Relaxed structures from a DFT study of Pd at the Σ5 (210)[001] symmetric tilt grain boundary in bcc Mo

They can include metastable forms and reference structures, such as a clean host or a free molecule. Learned potentials proposed many of the starting structures, and made any amorphous part.

A periodic cell (145 Mo and 1 Pd atoms), relaxed in r2SCAN with the first 21 atoms held:
146
Lattice="12.6031 0 0 0 7.0453 0 0 0 26.1918" pbc="T T T"
Mo 9.452 1.679 0
Mo 4.401 1.765 0.131
Mo 6.965 1.769 0.29
Mo 2.405 4.184 1.033
Mo 5.536 4.225 1.046
Mo 8.645 4.182 1.039
Mo 11.814 4.15 1.012
Mo 0.781 6.439 1.406
Mo 10.29 6.401 1.434
Mo 7.126 6.347 1.508
Mo 3.927 6.376 1.476
Mo 11.779 6.347 24.684
Mo 2.375 6.376 24.716
Mo 5.52 6.439 24.786
Mo 8.614 6.401 24.758
Mo 0.765 4.225 25.146
Mo 3.897 4.184 25.158
Mo 7.091 4.15 25.18
Mo 10.26 4.182 25.152
Mo 11.94 1.769 25.902
Mo 1.901 1.765 26.061
Mo 11.821 1.418 2.281
Mo 2.43 1.405 2.368
Mo 5.532 1.386 2.486
Mo 8.662 1.39 2.451
Mo 0.813 3.519 3.028
Mo 10.243 3.519 3.041
Mo 3.975 3.532 3.071
Mo 7.095 3.525 3.089
Mo 8.685 5.649 3.726
Mo 2.379 5.66 3.704
Mo 5.53 5.653 3.741
Mo 11.837 5.658 3.663
Mo 0.8 0.686 4.408
Mo 3.948 0.69 4.449
Mo 10.268 0.682 4.426
Mo 7.104 0.689 4.465
Mo 2.374 2.822 5.142
Mo 11.831 2.826 5.127
Mo 5.526 2.834 5.197
Mo 8.682 2.821 5.17
Mo 0.802 4.92 5.812
Mo 10.258 4.92 5.821
Mo 3.952 4.933 5.851
Mo 7.103 4.934 5.863
Mo 2.385 7.039 6.533
Mo 11.833 7.029 6.514
Mo 5.525 7.036 6.585
Mo 8.673 7.037 6.551
Mo 0.795 2.092 7.241
Mo 3.946 2.102 7.275
Mo 7.103 2.101 7.284
Mo 10.26 2.09 7.251
Mo 2.377 4.2 7.933
Mo 8.68 4.2 7.947
Mo 11.83 4.201 7.943
Mo 5.528 4.212 7.992
Mo 0.842 6.349 8.594
Mo 10.207 6.349 8.603
Mo 3.957 6.341 8.684
Mo 7.093 6.342 8.691
Mo 11.826 1.306 9.406
Mo 2.379 1.361 9.383
Mo 5.523 1.362 9.431
Mo 8.669 1.362 9.393
Mo 0.788 3.448 10.005
Mo 10.258 3.447 10.012
Mo 3.931 3.517 10.051
Mo 7.111 3.519 10.059
Pd 11.826 5.65 10.571
Mo 2.293 5.635 10.66
Mo 8.76 5.634 10.676
Mo 5.523 5.615 10.834
Mo 3.973 0.629 11.656
Mo 7.07 0.623 11.666
Mo 0.841 0.713 11.741
Mo 10.205 0.703 11.748
Mo 2.332 2.877 12.047
Mo 11.823 2.853 12.048
Mo 5.516 2.893 12.077
Mo 8.705 2.868 12.053
Mo 0.548 5.321 12.896
Mo 10.53 5.307 12.925
Mo 3.005 5.369 13.142
Mo 8.07 5.346 13.161
Mo 5.532 5.274 13.396
Mo 3.955 2.862 14.129
Mo 7.069 2.851 14.133
Mo 10.205 2.938 14.119
Mo 0.812 2.953 14.11
Mo 2.314 0.68 14.511
Mo 8.699 0.678 14.524
Mo 11.812 0.651 14.495
Mo 5.505 0.707 14.605
Mo 0.814 5.659 15.413
Mo 10.19 5.658 15.432
Mo 3.946 5.671 15.561
Mo 7.071 5.67 15.566
Mo 2.378 3.531 16.146
Mo 11.804 3.547 16.128
Mo 5.506 3.53 16.183
Mo 8.63 3.526 16.157
Mo 0.774 1.406 16.761
Mo 3.929 1.406 16.82
Mo 7.077 1.403 16.829
Mo 10.228 1.401 16.775
Mo 2.346 6.373 17.523
Mo 8.658 6.368 17.535
Mo 11.803 6.374 17.504
Mo 5.505 6.362 17.563
Mo 0.778 4.234 18.215
Mo 10.226 4.233 18.225
Mo 3.93 4.229 18.275
Mo 7.078 4.225 18.288
Mo 2.35 2.124 18.922
Mo 8.651 2.121 18.935
Mo 11.8 2.127 18.905
Mo 5.503 2.116 18.956
Mo 0.772 0.015 19.607
Mo 10.223 0.013 19.619
Mo 3.925 0.014 19.661
Mo 7.079 0.013 19.679
Mo 2.35 4.954 20.348
Mo 11.801 4.954 20.328
Mo 5.503 4.945 20.38
Mo 8.652 4.948 20.362
Mo 0.77 2.845 20.996
Mo 10.222 2.844 21.014
Mo 3.922 2.842 21.055
Mo 7.074 2.84 21.08
Mo 2.353 0.705 21.746
Mo 11.798 0.705 21.723
Mo 5.501 0.702 21.787
Mo 8.64 0.701 21.765
Mo 0.772 5.663 22.448
Mo 3.925 5.67 22.496
Mo 7.073 5.676 22.528
Mo 10.223 5.664 22.465
Mo 2.329 3.541 23.122
Mo 8.665 3.536 23.144
Mo 11.813 3.535 23.1
Mo 5.492 3.532 23.163
Mo 0.767 1.391 23.709
Mo 10.241 1.401 23.738
Mo 3.871 1.412 23.822
Mo 7.084 1.426 23.916

A slab (145 Mo and 1 Pd atoms), relaxed in r2SCAN with the first 21 atoms held:
146
Lattice="12.6031 0 0 0 7.0453 0 0 0 38.36" pbc="T T F"
Mo 2.376 6.385 17.696
Mo 5.518 6.445 17.735
Mo 8.611 6.407 17.716
Mo 11.773 6.369 17.674
Mo 0.765 4.234 18.107
Mo 3.894 4.19 18.112
Mo 7.087 4.167 18.13
Mo 10.257 4.192 18.113
Mo 11.947 1.785 18.876
Mo 1.913 1.766 19.008
Mo 9.458 1.677 19.153
Mo 4.397 1.759 19.28
Mo 6.964 1.787 19.431
Mo 2.398 4.194 20.187
Mo 5.528 4.236 20.19
Mo 8.638 4.195 20.188
Mo 11.805 4.174 20.171
Mo 0.776 6.447 20.563
Mo 3.915 6.391 20.597
Mo 7.118 6.372 20.633
Mo 10.282 6.41 20.575
Mo 5.482 4.863 6.501
Mo 8.651 4.861 6.497
Mo 0.768 2.693 7.139
Mo 3.972 2.866 7.113
Mo 7.067 2.87 7.06
Mo 10.162 2.868 7.109
Mo 2.329 0.792 7.703
Mo 5.486 0.787 7.721
Mo 8.65 0.786 7.717
Mo 11.809 0.794 7.7
Mo 7.067 5.639 8.32
Mo 3.933 5.658 8.335
Mo 10.203 5.659 8.33
Mo 0.767 5.75 8.42
Mo 2.341 3.553 9.048
Mo 11.796 3.555 9.044
Mo 5.494 3.531 9.12
Mo 8.642 3.53 9.116
Mo 0.768 1.428 9.795
Mo 3.904 1.417 9.778
Mo 7.067 1.398 9.782
Mo 10.232 1.417 9.771
Mo 2.332 6.35 10.46
Mo 5.479 6.35 10.503
Mo 8.656 6.35 10.497
Mo 11.806 6.35 10.455
Mo 0.768 4.241 11.177
Mo 3.912 4.248 11.189
Mo 10.224 4.249 11.18
Mo 7.067 4.251 11.216
Mo 2.347 2.129 11.891
Mo 5.497 2.129 11.915
Mo 8.637 2.128 11.91
Mo 11.792 2.128 11.886
Mo 0.77 0.018 12.575
Mo 3.926 0.021 12.604
Mo 7.066 0.027 12.629
Mo 10.209 0.021 12.59
Mo 2.347 4.964 13.306
Mo 5.496 4.954 13.329
Mo 8.637 4.955 13.322
Mo 11.793 4.964 13.296
Mo 0.768 2.857 13.96
Mo 3.921 2.855 13.999
Mo 7.067 2.85 14.027
Mo 10.214 2.857 13.978
Mo 2.351 0.713 14.714
Mo 5.496 0.711 14.736
Mo 8.633 0.708 14.724
Mo 11.792 0.712 14.699
Mo 0.769 5.675 15.411
Mo 3.923 5.681 15.441
Mo 10.214 5.675 15.427
Mo 7.066 5.685 15.47
Mo 5.486 3.545 16.111
Mo 8.66 3.546 16.103
Mo 2.324 3.555 16.086
Mo 11.808 3.55 16.071
Mo 0.764 1.406 16.666
Mo 10.239 1.411 16.7
Mo 3.875 1.421 16.77
Mo 7.082 1.432 16.865
Mo 11.806 1.437 21.443
Mo 2.416 1.421 21.52
Mo 5.528 1.407 21.63
Mo 8.657 1.414 21.607
Mo 0.799 3.544 22.183
Mo 7.09 3.55 22.228
Mo 3.968 3.554 22.212
Mo 10.234 3.552 22.196
Mo 11.826 5.689 22.835
Mo 2.366 5.681 22.853
Mo 5.523 5.675 22.884
Mo 8.68 5.678 22.88
Mo 0.792 0.712 23.559
Mo 3.939 0.711 23.582
Mo 7.102 0.714 23.603
Mo 10.261 0.713 23.574
Mo 2.369 2.854 24.29
Mo 5.522 2.862 24.337
Mo 8.679 2.856 24.33
Mo 11.825 2.853 24.28
Mo 0.793 4.952 24.961
Mo 3.942 4.962 24.985
Mo 7.102 4.963 25
Mo 10.254 4.959 24.987
Mo 2.365 0.027 25.681
Mo 5.521 0.024 25.715
Mo 8.686 0.019 25.723
Mo 11.828 0.025 25.683
Mo 0.796 2.132 26.379
Mo 3.942 2.127 26.388
Mo 7.101 2.131 26.416
Mo 10.252 2.133 26.414
Mo 8.679 4.246 27.134
Mo 11.816 4.25 27.101
Mo 2.369 4.252 27.086
Mo 5.532 4.253 27.125
Mo 3.954 6.349 27.812
Mo 0.797 6.353 27.771
Mo 7.095 6.353 27.828
Mo 10.237 6.35 27.844
Mo 2.375 1.404 28.515
Mo 5.536 1.419 28.529
Mo 8.676 1.429 28.52
Mo 11.808 1.419 28.521
Mo 0.8 3.525 29.172
Mo 3.947 3.526 29.19
Mo 10.248 3.537 29.258
Mo 7.1 3.556 29.262
Mo 11.904 5.697 29.918
Mo 8.595 5.763 29.915
Mo 2.383 5.638 29.98
Mo 5.511 5.672 29.969
Mo 0.82 0.759 30.577
Mo 3.953 0.789 30.591
Mo 7.086 0.752 30.595
Mo 10.228 0.753 30.644
Mo 8.682 2.726 31.168
Mo 11.904 2.799 31.198
Mo 2.357 2.873 31.246
Mo 5.461 2.87 31.186
Mo 0.742 4.825 31.814
Mo 3.921 4.862 31.812
Pd 10.283 4.939 31.823

A slab (145 Mo and 1 Pd atoms), relaxed in r2SCAN with the first 21 atoms held:
146
Lattice="12.6031 0 0 0 7.0453 0 0 0 38.36" pbc="T T F"
Mo 2.376 6.385 17.696
Mo 5.518 6.445 17.735
Mo 8.611 6.407 17.716
Mo 11.773 6.369 17.674
Mo 0.765 4.234 18.107
Mo 3.894 4.19 18.112
Mo 7.087 4.167 18.13
Mo 10.257 4.192 18.113
Mo 11.947 1.785 18.876
Mo 1.913 1.766 19.008
Mo 9.458 1.677 19.153
Mo 4.397 1.759 19.28
Mo 6.964 1.787 19.431
Mo 2.398 4.194 20.187
Mo 5.528 4.236 20.19
Mo 8.638 4.195 20.188
Mo 11.805 4.174 20.171
Mo 0.776 6.447 20.563
Mo 3.915 6.391 20.597
Mo 7.118 6.372 20.633
Mo 10.282 6.41 20.575
Mo 5.537 4.851 6.519
Pd 8.647 4.955 6.457
Mo 10.203 2.734 7.135
Mo 7.014 2.805 7.111
Mo 3.965 2.855 7.116
Mo 0.79 2.705 7.153
Mo 8.665 0.746 7.688
Mo 2.334 0.769 7.729
Mo 5.467 0.799 7.708
Mo 11.815 0.783 7.699
Mo 3.928 5.633 8.324
Mo 0.787 5.744 8.419
Mo 6.992 5.667 8.373
Mo 10.281 5.738 8.385
Mo 11.798 3.549 9.029
Mo 2.338 3.555 9.048
Mo 8.651 3.55 9.044
Mo 5.49 3.53 9.131
Mo 0.764 1.423 9.804
Mo 3.906 1.412 9.789
Mo 7.08 1.412 9.783
Mo 10.225 1.423 9.782
Mo 2.337 6.348 10.479
Mo 8.657 6.349 10.473
Mo 5.479 6.354 10.497
Mo 11.808 6.355 10.462
Mo 0.765 4.24 11.179
Mo 3.915 4.245 11.199
Mo 7.077 4.247 11.208
Mo 10.22 4.243 11.168
Mo 2.348 2.134 11.9
Mo 5.499 2.129 11.918
Mo 8.641 2.14 11.887
Mo 11.793 2.129 11.89
Mo 0.771 0.016 12.586
Mo 3.926 0.02 12.612
Mo 7.069 0.024 12.622
Mo 10.207 0.017 12.585
Mo 2.349 4.963 13.313
Mo 5.499 4.959 13.325
Mo 8.639 4.958 13.316
Mo 11.791 4.967 13.293
Mo 0.768 2.857 13.965
Mo 3.923 2.855 14.005
Mo 7.069 2.852 14.025
Mo 10.214 2.855 13.976
Mo 2.352 0.713 14.712
Mo 5.499 0.712 14.737
Mo 8.634 0.713 14.719
Mo 11.792 0.714 14.701
Mo 0.768 5.674 15.416
Mo 3.925 5.681 15.446
Mo 10.214 5.676 15.425
Mo 7.068 5.688 15.47
Mo 5.489 3.548 16.107
Mo 8.659 3.548 16.102
Mo 2.324 3.552 16.085
Mo 11.806 3.551 16.07
Mo 0.765 1.404 16.67
Mo 10.238 1.411 16.699
Mo 3.877 1.42 16.773
Mo 7.083 1.435 16.864
Mo 11.807 1.435 21.444
Mo 2.417 1.422 21.524
Mo 5.528 1.409 21.633
Mo 8.655 1.415 21.605
Mo 0.802 3.542 22.18
Mo 7.088 3.549 22.226
Mo 3.967 3.556 22.212
Mo 10.234 3.551 22.195
Mo 11.829 5.687 22.835
Mo 2.368 5.682 22.859
Mo 5.521 5.677 22.888
Mo 8.68 5.678 22.877
Mo 0.795 0.711 23.564
Mo 3.939 0.712 23.582
Mo 7.102 0.714 23.604
Mo 10.263 0.71 23.569
Mo 2.369 2.856 24.297
Mo 5.522 2.863 24.341
Mo 8.679 2.859 24.326
Mo 11.828 2.855 24.279
Mo 0.795 4.948 24.959
Mo 3.942 4.964 24.992
Mo 7.101 4.962 24.993
Mo 10.257 4.959 24.981
Mo 2.364 0.029 25.695
Mo 5.521 0.027 25.722
Mo 8.682 0.025 25.714
Mo 11.832 0.029 25.68
Mo 0.796 2.135 26.387
Mo 3.942 2.124 26.401
Mo 7.101 2.132 26.417
Mo 10.257 2.123 26.395
Mo 2.371 4.255 27.099
Mo 5.529 4.255 27.125
Mo 8.672 4.254 27.118
Mo 11.826 4.253 27.092
Mo 0.796 6.348 27.771
Mo 7.1 6.346 27.824
Mo 3.958 6.352 27.829
Mo 10.241 6.351 27.822
Mo 2.376 1.409 28.536
Mo 5.535 1.426 28.535
Mo 8.666 1.425 28.53
Mo 11.822 1.408 28.531
Mo 0.798 3.533 29.182
Mo 3.951 3.527 29.197
Mo 10.248 3.527 29.192
Mo 7.1 3.57 29.246
Mo 2.378 5.657 29.972
Mo 5.527 5.7 29.957
Mo 8.673 5.699 29.953
Mo 11.82 5.655 29.968
Mo 0.797 0.771 30.572
Mo 3.967 0.805 30.61
Mo 7.1 0.768 30.575
Mo 10.231 0.804 30.605
Mo 5.474 2.874 31.192
Mo 8.726 2.873 31.19
Mo 2.351 2.885 31.272
Mo 11.846 2.882 31.269
Mo 3.909 4.893 31.801
Mo 10.29 4.894 31.797
Mo 0.795 4.777 31.854

A slab (146 Mo and 1 Pd atoms), relaxed in r2SCAN with the first 21 atoms held:
147
Lattice="12.6031 0 0 0 7.0453 0 0 0 38.36" pbc="T T F"
Mo 2.376 6.385 17.696
Mo 5.518 6.445 17.735
Mo 8.611 6.407 17.716
Mo 11.773 6.369 17.674
Mo 0.765 4.234 18.107
Mo 3.894 4.19 18.112
Mo 7.087 4.167 18.13
Mo 10.257 4.192 18.113
Mo 11.947 1.785 18.876
Mo 1.913 1.766 19.008
Mo 9.458 1.677 19.153
Mo 4.397 1.759 19.28
Mo 6.964 1.787 19.431
Mo 2.398 4.194 20.187
Mo 5.528 4.236 20.19
Mo 8.638 4.195 20.188
Mo 11.805 4.174 20.171
Mo 0.776 6.447 20.563
Mo 3.915 6.391 20.597
Mo 7.118 6.372 20.633
Mo 10.282 6.41 20.575
Mo 5.444 4.826 6.484
Pd 2.38 4.941 6.469
Mo 8.619 4.862 6.491
Mo 0.774 2.729 7.13
Mo 3.999 2.803 7.1
Mo 7.056 2.87 7.055
Mo 10.156 2.868 7.115
Mo 2.321 0.752 7.65
Mo 5.517 0.758 7.723
Mo 8.65 0.788 7.714
Mo 11.782 0.752 7.704
Mo 7.08 5.635 8.322
Mo 10.207 5.669 8.333
Mo 3.997 5.699 8.379
Mo 0.687 5.764 8.38
Mo 2.342 3.537 9.036
Mo 11.796 3.556 9.037
Mo 5.497 3.524 9.127
Mo 8.643 3.525 9.114
Mo 0.767 1.43 9.773
Mo 3.902 1.42 9.773
Mo 7.072 1.401 9.79
Mo 10.23 1.417 9.776
Mo 2.33 6.352 10.448
Mo 8.65 6.346 10.495
Mo 5.498 6.351 10.527
Mo 11.79 6.352 10.471
Mo 0.77 4.247 11.159
Mo 7.068 4.249 11.22
Mo 3.911 4.251 11.19
Mo 10.225 4.251 11.182
Mo 2.346 2.133 11.878
Mo 5.495 2.131 11.919
Mo 8.639 2.125 11.917
Mo 11.794 2.13 11.884
Mo 0.774 0.02 12.568
Mo 3.925 0.023 12.6
Mo 7.066 0.026 12.633
Mo 10.213 0.021 12.592
Mo 5.495 4.95 13.337
Mo 2.346 4.963 13.301
Mo 8.638 4.955 13.326
Mo 11.795 4.963 13.3
Mo 0.769 2.859 13.954
Mo 3.919 2.854 13.999
Mo 7.066 2.851 14.028
Mo 10.216 2.856 13.978
Mo 2.35 0.714 14.71
Mo 5.495 0.71 14.739
Mo 8.633 0.707 14.729
Mo 11.793 0.713 14.698
Mo 0.77 5.676 15.408
Mo 3.921 5.682 15.439
Mo 10.216 5.676 15.427
Mo 7.065 5.684 15.472
Mo 5.485 3.543 16.116
Mo 8.66 3.546 16.105
Mo 11.809 3.549 16.072
Mo 2.324 3.555 16.085
Mo 0.765 1.407 16.665
Mo 10.24 1.411 16.701
Mo 3.873 1.421 16.769
Mo 7.082 1.432 16.865
Mo 11.807 1.435 21.444
Mo 2.418 1.423 21.524
Mo 5.529 1.41 21.633
Mo 8.655 1.415 21.606
Mo 0.802 3.543 22.18
Mo 7.088 3.55 22.226
Mo 3.967 3.557 22.212
Mo 10.234 3.552 22.195
Mo 11.829 5.688 22.835
Mo 2.368 5.683 22.859
Mo 5.521 5.677 22.888
Mo 8.68 5.679 22.877
Mo 0.795 0.712 23.564
Mo 3.939 0.713 23.582
Mo 7.102 0.715 23.604
Mo 10.263 0.71 23.569
Mo 2.369 2.857 24.297
Mo 5.522 2.864 24.341
Mo 8.68 2.86 24.327
Mo 11.828 2.855 24.279
Mo 0.795 4.948 24.959
Mo 3.942 4.965 24.992
Mo 7.101 4.963 24.993
Mo 10.257 4.96 24.981
Mo 2.364 0.03 25.695
Mo 5.521 0.027 25.722
Mo 8.682 0.026 25.715
Mo 11.832 0.03 25.681
Mo 0.796 2.136 26.387
Mo 3.942 2.125 26.401
Mo 7.101 2.133 26.417
Mo 10.257 2.124 26.395
Mo 2.371 4.255 27.1
Mo 5.529 4.256 27.125
Mo 8.672 4.254 27.118
Mo 11.826 4.254 27.092
Mo 0.796 6.349 27.771
Mo 7.101 6.347 27.824
Mo 3.958 6.353 27.829
Mo 10.241 6.351 27.822
Mo 2.376 1.41 28.536
Mo 5.535 1.427 28.535
Mo 8.666 1.426 28.53
Mo 11.822 1.409 28.531
Mo 0.798 3.534 29.182
Mo 3.951 3.528 29.197
Mo 10.248 3.528 29.192
Mo 7.1 3.571 29.246
Mo 2.378 5.657 29.972
Mo 5.527 5.7 29.957
Mo 8.673 5.7 29.953
Mo 11.82 5.656 29.968
Mo 0.797 0.772 30.572
Mo 3.968 0.806 30.61
Mo 7.1 0.769 30.575
Mo 10.231 0.805 30.605
Mo 5.474 2.875 31.192
Mo 8.726 2.874 31.19
Mo 2.351 2.886 31.272
Mo 11.847 2.883 31.269
Mo 3.909 4.894 31.801
Mo 10.29 4.896 31.797
Mo 0.795 4.778 31.854

A slab (145 Mo and 1 Pd atoms), relaxed in r2SCAN with the first 21 atoms held:
146
Lattice="12.6031 0 0 0 7.0453 0 0 0 38.36" pbc="T T F"
Mo 2.376 6.385 17.696
Mo 5.518 6.445 17.735
Mo 8.611 6.407 17.716
Mo 11.773 6.369 17.674
Mo 0.765 4.234 18.107
Mo 3.894 4.19 18.112
Mo 7.087 4.167 18.13
Mo 10.257 4.192 18.113
Mo 11.947 1.785 18.876
Mo 1.913 1.766 19.008
Mo 9.458 1.677 19.153
Mo 4.397 1.759 19.28
Mo 6.964 1.787 19.431
Mo 2.398 4.194 20.187
Mo 5.528 4.236 20.19
Mo 8.638 4.195 20.188
Mo 11.805 4.174 20.171
Mo 0.776 6.447 20.563
Mo 3.915 6.391 20.597
Mo 7.118 6.372 20.633
Mo 10.282 6.41 20.575
Mo 5.481 4.864 6.501
Mo 8.651 4.861 6.497
Mo 0.768 2.693 7.139
Mo 3.973 2.866 7.113
Mo 7.067 2.87 7.06
Mo 10.162 2.868 7.109
Mo 2.329 0.793 7.702
Mo 5.486 0.787 7.721
Mo 8.65 0.786 7.717
Mo 11.809 0.794 7.699
Mo 7.067 5.639 8.32
Mo 3.933 5.658 8.335
Mo 10.203 5.659 8.33
Mo 0.767 5.75 8.42
Mo 2.341 3.553 9.048
Mo 11.796 3.555 9.044
Mo 5.494 3.531 9.12
Mo 8.642 3.53 9.116
Mo 0.768 1.428 9.794
Mo 3.904 1.417 9.778
Mo 7.067 1.398 9.782
Mo 10.232 1.417 9.771
Mo 2.332 6.35 10.459
Mo 5.479 6.35 10.503
Mo 8.656 6.35 10.497
Mo 11.806 6.35 10.455
Mo 0.767 4.241 11.176
Mo 3.912 4.249 11.189
Mo 10.225 4.249 11.18
Mo 7.067 4.251 11.216
Mo 2.347 2.129 11.891
Mo 5.497 2.129 11.915
Mo 8.637 2.128 11.91
Mo 11.792 2.128 11.886
Mo 0.77 0.018 12.575
Mo 3.926 0.021 12.603
Mo 7.066 0.027 12.628
Mo 10.209 0.021 12.59
Mo 2.347 4.964 13.306
Mo 5.496 4.954 13.329
Mo 8.637 4.955 13.322
Mo 11.793 4.964 13.296
Mo 0.768 2.857 13.96
Mo 3.921 2.855 13.999
Mo 7.067 2.851 14.027
Mo 10.214 2.857 13.978
Mo 2.351 0.713 14.714
Mo 5.496 0.711 14.736
Mo 8.633 0.708 14.725
Mo 11.792 0.712 14.699
Mo 0.769 5.675 15.411
Mo 3.924 5.681 15.441
Mo 10.214 5.675 15.427
Mo 7.066 5.685 15.47
Mo 5.485 3.545 16.111
Mo 8.66 3.546 16.102
Mo 2.324 3.555 16.086
Mo 11.808 3.551 16.071
Mo 0.764 1.406 16.666
Mo 10.239 1.411 16.701
Mo 3.874 1.421 16.77
Mo 7.082 1.432 16.865
Mo 11.809 1.435 21.442
Mo 2.417 1.423 21.522
Mo 5.529 1.41 21.635
Mo 8.655 1.415 21.607
Mo 0.802 3.543 22.183
Mo 3.969 3.557 22.21
Mo 7.088 3.553 22.231
Mo 10.233 3.552 22.194
Mo 11.828 5.687 22.834
Mo 2.371 5.683 22.858
Mo 5.524 5.677 22.892
Mo 8.678 5.678 22.881
Mo 0.795 0.709 23.558
Mo 3.942 0.714 23.585
Mo 7.102 0.715 23.606
Mo 10.261 0.712 23.572
Mo 2.37 2.855 24.29
Mo 5.526 2.862 24.346
Mo 8.676 2.858 24.331
Mo 11.829 2.853 24.272
Mo 0.796 4.95 24.958
Mo 3.942 4.963 24.989
Mo 7.102 4.968 25.01
Mo 10.258 4.958 24.977
Mo 2.367 0.029 25.689
Mo 5.527 0.029 25.729
Mo 8.678 0.028 25.722
Mo 11.829 0.029 25.675
Mo 0.797 2.134 26.373
Mo 3.938 2.128 26.398
Mo 7.101 2.129 26.43
Mo 10.261 2.127 26.392
Mo 2.373 4.255 27.089
Mo 5.536 4.257 27.125
Mo 8.667 4.256 27.118
Mo 11.825 4.253 27.081
Mo 3.961 6.344 27.828
Mo 10.239 6.342 27.82
Mo 0.797 6.355 27.767
Mo 7.101 6.356 27.877
Mo 2.372 1.409 28.533
Mo 5.503 1.442 28.517
Mo 8.7 1.441 28.511
Mo 11.828 1.407 28.528
Mo 0.798 3.535 29.171
Mo 3.937 3.534 29.193
Mo 10.263 3.533 29.188
Mo 7.101 3.546 29.27
Mo 8.727 5.644 29.948
Mo 5.474 5.646 29.953
Mo 2.373 5.664 29.969
Mo 11.828 5.663 29.965
Pd 7.103 0.711 30.596
Mo 0.798 0.773 30.564
Mo 3.986 0.787 30.571
Mo 10.214 0.787 30.565
Mo 2.346 2.884 31.247
Mo 11.853 2.882 31.245
Mo 5.421 2.961 31.181
Mo 8.781 2.959 31.18
Mo 3.933 4.904 31.809
Mo 10.266 4.905 31.805
Mo 0.796 4.79 31.853

A slab (146 Mo and 1 Pd atoms), relaxed in r2SCAN with the first 21 atoms held:
147
Lattice="12.6031 0 0 0 7.0453 0 0 0 38.36" pbc="T T F"
Mo 2.376 6.385 17.696
Mo 5.518 6.445 17.735
Mo 8.611 6.407 17.716
Mo 11.773 6.369 17.674
Mo 0.765 4.234 18.107
Mo 3.894 4.19 18.112
Mo 7.087 4.167 18.13
Mo 10.257 4.192 18.113
Mo 11.947 1.785 18.876
Mo 1.913 1.766 19.008
Mo 9.458 1.677 19.153
Mo 4.397 1.759 19.28
Mo 6.964 1.787 19.431
Mo 2.398 4.194 20.187
Mo 5.528 4.236 20.19
Mo 8.638 4.195 20.188
Mo 11.805 4.174 20.171
Mo 0.776 6.447 20.563
Mo 3.915 6.391 20.597
Mo 7.118 6.372 20.633
Mo 10.282 6.41 20.575
Mo 5.481 4.864 6.501
Mo 8.651 4.861 6.497
Mo 0.768 2.693 7.139
Mo 3.972 2.866 7.113
Mo 7.067 2.87 7.06
Mo 10.162 2.868 7.109
Mo 2.329 0.792 7.703
Mo 5.486 0.787 7.721
Mo 8.65 0.786 7.717
Mo 11.809 0.794 7.7
Mo 7.067 5.639 8.32
Mo 3.933 5.657 8.335
Mo 10.203 5.659 8.33
Mo 0.767 5.75 8.42
Mo 2.341 3.553 9.048
Mo 11.796 3.555 9.044
Mo 5.494 3.531 9.12
Mo 8.642 3.53 9.116
Mo 0.767 1.428 9.794
Mo 3.904 1.417 9.778
Mo 7.067 1.398 9.782
Mo 10.232 1.417 9.771
Mo 2.331 6.35 10.46
Mo 5.479 6.35 10.503
Mo 8.656 6.35 10.498
Mo 11.806 6.35 10.455
Mo 0.767 4.241 11.177
Mo 3.912 4.248 11.189
Mo 10.224 4.249 11.18
Mo 7.067 4.251 11.216
Mo 2.347 2.129 11.891
Mo 5.497 2.129 11.915
Mo 8.637 2.128 11.91
Mo 11.792 2.128 11.886
Mo 0.77 0.018 12.575
Mo 3.926 0.021 12.604
Mo 7.066 0.027 12.628
Mo 10.208 0.021 12.59
Mo 2.347 4.964 13.306
Mo 5.496 4.954 13.329
Mo 8.637 4.955 13.322
Mo 11.793 4.964 13.296
Mo 0.768 2.857 13.96
Mo 3.921 2.855 13.999
Mo 7.067 2.85 14.027
Mo 10.214 2.857 13.978
Mo 2.351 0.713 14.714
Mo 5.496 0.711 14.736
Mo 8.633 0.708 14.724
Mo 11.792 0.713 14.699
Mo 0.769 5.675 15.411
Mo 3.923 5.681 15.441
Mo 10.214 5.675 15.427
Mo 7.065 5.685 15.47
Mo 5.486 3.545 16.111
Mo 8.66 3.547 16.103
Mo 2.324 3.555 16.085
Mo 11.808 3.551 16.071
Mo 0.764 1.406 16.666
Mo 10.239 1.411 16.7
Mo 3.874 1.421 16.77
Mo 7.082 1.432 16.866
Mo 11.809 1.435 21.443
Mo 2.417 1.424 21.525
Mo 5.527 1.411 21.633
Mo 8.656 1.414 21.602
Mo 0.804 3.543 22.182
Mo 7.088 3.549 22.226
Mo 3.967 3.558 22.215
Mo 10.235 3.552 22.195
Mo 11.831 5.687 22.833
Mo 2.369 5.684 22.861
Mo 5.521 5.678 22.885
Mo 8.68 5.679 22.873
Mo 0.797 0.713 23.567
Mo 3.939 0.713 23.585
Mo 7.101 0.715 23.602
Mo 10.264 0.71 23.566
Mo 2.37 2.858 24.302
Mo 5.521 2.865 24.34
Mo 8.68 2.859 24.319
Mo 11.831 2.856 24.277
Mo 0.797 4.949 24.962
Mo 3.94 4.964 24.998
Mo 7.099 4.963 24.991
Mo 10.258 4.96 24.978
Mo 2.365 0.03 25.706
Mo 5.519 0.025 25.717
Mo 8.682 0.026 25.706
Mo 11.835 0.028 25.673
Mo 0.801 2.138 26.393
Mo 3.94 2.125 26.407
Mo 7.099 2.133 26.411
Mo 10.26 2.124 26.388
Mo 2.373 4.255 27.117
Mo 5.526 4.257 27.126
Mo 8.673 4.252 27.107
Mo 11.83 4.256 27.091
Mo 7.1 6.346 27.818
Mo 0.798 6.351 27.778
Mo 3.957 6.354 27.843
Mo 10.241 6.352 27.814
Mo 5.544 1.428 28.517
Mo 8.667 1.427 28.519
Mo 11.814 1.416 28.507
Mo 2.378 1.41 28.57
Mo 0.799 3.542 29.201
Mo 3.952 3.53 29.214
Mo 10.246 3.53 29.182
Mo 7.105 3.568 29.235
Mo 8.675 5.692 29.945
Mo 2.375 5.635 29.974
Mo 5.532 5.691 29.961
Mo 11.817 5.654 29.96
Mo 0.709 0.775 30.576
Mo 4.045 0.823 30.628
Mo 7.114 0.784 30.556
Mo 10.224 0.815 30.591
Mo 5.506 2.84 31.21
Mo 8.726 2.867 31.192
Mo 11.829 2.867 31.267
Mo 2.351 2.875 31.353
Mo 3.919 4.841 31.824
Mo 10.291 4.901 31.791
Mo 0.785 4.777 31.885
Pd 2.357 0.033 32.467
